Relaxed surfaces of Y2O3 (Pnma)

Miller indices refer to the conventional cell with roughly a = 5.9 Å, b = 3.3 Å, c = 12.8 Å. A slab's termination, or an adsorbate's site, needn't be the most stable one. Unless it was free, the lattice is the bulk crystal's, which may come from another functional.

A (100) slab (24 O and 16 Y atoms), relaxed in r2SCAN:
40
Lattice="3.3147 0 0 0 12.9259 0 0 0 26.9455" pbc="T T F"
O 0.829 11.055 7.94
O 2.486 7.381 8.286
O 0.829 3.809 8.351
Y 0.829 8.976 8.674
Y 2.486 12.126 8.862
O 0.829 0.913 9.148
Y 0.829 5.848 9.073
Y 2.486 2.728 9.259
O 2.486 10.004 9.893
O 2.486 5.134 10.372
O 0.829 7.824 10.697
O 0.829 2.791 11.212
O 2.486 12.235 11.202
Y 0.829 10.372 11.582
Y 0.829 0.678 12.025
Y 2.486 7.122 11.954
Y 2.486 3.899 12.363
O 0.829 5.623 12.658
O 2.486 9.341 12.756
O 2.486 1.337 13.361
O 0.829 11.588 13.584
O 0.829 3.585 14.19
O 2.486 7.303 14.287
Y 0.829 9.027 14.583
Y 2.486 12.248 14.921
Y 0.829 5.803 14.991
Y 2.486 2.553 15.363
O 0.829 0.691 15.744
O 2.486 10.135 15.733
O 2.486 5.102 16.248
O 0.829 7.792 16.574
O 0.829 2.922 17.052
Y 0.829 10.197 17.687
O 2.486 12.013 17.798
Y 2.486 7.078 17.873
Y 0.829 0.8 18.084
Y 2.486 3.95 18.272
O 2.486 9.117 18.595
O 0.829 5.545 18.659
O 2.486 1.871 19.006
